Relaxed structures: P4/mmm K2PtCl4(100) on P63mc CdS(10-10)

2 cells of K2PtCl4(100) on 2 of CdS(10-10), with [010] along [0001]; the film is strained by +2.5% and −3.0% in the plane and +0.3% along its normal. The learned potential PET-MAD placed the film on the substrate, for up to three pairs of terminations. DFT then relaxed up to 6 Å on each side of the interface, with the rest of the substrate held and the rest of the film rigid, and the same atoms of each slab alone.

The interface (24 Cd, 24 Cl, 12 K, 6 Pt and 24 S atoms), relaxed in r2SCAN+rVV10:
90
Lattice="0 6.7608 0 -8.2985 0 0 0 0 53.76" pbc="T T F"
S -6.224 4.019 6.591
S -2.075 4.019 6.591
Cd -6.221 6.305 7.343
Cd -2.071 6.305 7.343
Cd -4.149 3.365 7.832
Cd 0 3.365 7.832
S -8.297 0.775 7.98
S -4.147 0.775 7.98
S -4.149 4.176 10.297
S 0 4.176 10.297
Cd -4.149 6.713 10.399
Cd 0 6.713 10.399
S -6.224 0.842 11.524
S -2.075 0.842 11.524
Cd -6.224 3.383 11.524
Cd -2.075 3.383 11.524
Cd -6.224 0.003 13.919
Cd -2.075 0.003 13.919
S -6.224 4.223 13.919
S -2.075 4.223 13.919
S -4.149 0.842 15.117
S 0 0.842 15.117
Cd -4.149 3.383 15.117
Cd 0 3.383 15.117
Cd -4.149 0.003 17.512
Cd 0 0.003 17.512
S -4.149 4.223 17.512
S 0 4.223 17.512
S -6.224 0.842 18.71
S -2.075 0.842 18.71
Cd -6.224 3.383 18.71
Cd -2.075 3.383 18.71
Cd -6.224 0.003 21.106
Cd -2.075 0.003 21.106
S -6.224 4.223 21.106
S -2.075 4.223 21.106
S -4.145 0.816 22.308
S -0.003 0.817 22.305
Cd -8.269 3.362 22.271
Cd -4.18 3.361 22.272
S -8.255 4.144 24.711
S -4.203 4.144 24.713
Cd -8.236 6.742 24.747
Cd -4.191 6.738 24.753
Cd -2.083 2.85 24.944
S -2.064 0.657 25.921
Cd -6.231 3.063 25.892
S -6.214 0.629 26.015
K -2.025 4.723 27.536
Cl -8.021 2.938 28.48
Cl -4.305 2.924 28.496
Cl -8.044 6.176 28.658
Cl -4.317 6.161 28.654
K -2.03 1.128 30.092
Pt -8.141 4.492 30.21
Pt -4.205 4.486 30.216
K -6.17 1.134 30.321
Cl -8.277 2.823 31.815
Cl -4.066 2.825 31.828
Cl -8.277 6.059 31.894
Cl -4.077 6.062 31.894
K -6.174 4.422 33.689
K -2.025 4.422 33.689
Cl -8.248 2.806 35.535
Cl -4.099 2.806 35.535
Cl -8.248 6.037 35.535
Cl -4.099 6.037 35.535
K -6.174 1.041 37.186
K -2.025 1.041 37.186
Pt -8.249 4.422 37.185
Pt -4.099 4.422 37.185
Cl -8.248 2.807 38.837
Cl -4.099 2.807 38.837
Cl -8.248 6.037 38.837
Cl -4.099 6.037 38.837
K -6.174 4.422 40.683
K -2.025 4.422 40.683
Cl -8.264 2.799 42.487
Cl -4.086 2.797 42.485
Cl -8.262 6.044 42.488
Cl -4.083 6.043 42.489
K -6.177 1.043 44.074
Pt -8.256 4.423 44.14
Pt -4.087 4.42 44.139
K -2.025 1.045 44.16
Cl -8.263 2.784 45.78
Cl -4.097 2.778 45.777
Cl -8.26 6.065 45.778
Cl -4.086 6.061 45.777
K -6.175 4.425 47.167

The strained slab of P4/mmm K2PtCl4(100) alone (24 Cl, 12 K and 6 Pt atoms), relaxed in r2SCAN+rVV10:
42
Lattice="0 6.7608 0 -8.2985 0 0 0 0 33.6" pbc="T T F"
K -2.024 4.448 6.865
Cl -8.216 2.807 8.198
Cl -4.132 2.81 8.198
Cl -8.21 6.082 8.198
Cl -4.131 6.086 8.2
K -6.172 1.068 9.833
Pt -8.232 4.445 9.832
Pt -4.114 4.447 9.832
K -2.022 1.066 9.879
Cl -8.242 2.829 11.483
Cl -4.103 2.831 11.482
Cl -8.238 6.062 11.482
Cl -4.102 6.063 11.484
K -6.172 4.446 13.303
K -2.022 4.446 13.303
Cl -8.246 2.831 15.149
Cl -4.097 2.831 15.149
Cl -8.246 6.062 15.149
Cl -4.097 6.062 15.149
K -6.172 1.066 16.799
K -2.022 1.066 16.799
Pt -8.246 4.447 16.799
Pt -4.097 4.447 16.799
Cl -8.246 2.832 18.45
Cl -4.097 2.832 18.45
Cl -8.246 6.061 18.451
Cl -4.097 6.061 18.451
K -6.172 4.446 20.297
K -2.022 4.446 20.297
Cl -8.261 2.824 22.101
Cl -4.084 2.822 22.099
Cl -8.26 6.069 22.102
Cl -4.08 6.068 22.103
K -6.174 1.068 23.688
K -2.023 1.069 23.774
Pt -8.254 4.447 23.754
Pt -4.085 4.445 23.752
Cl -8.261 2.808 25.394
Cl -4.095 2.803 25.391
Cl -8.257 6.089 25.392
Cl -4.084 6.086 25.391
K -6.172 4.45 26.781
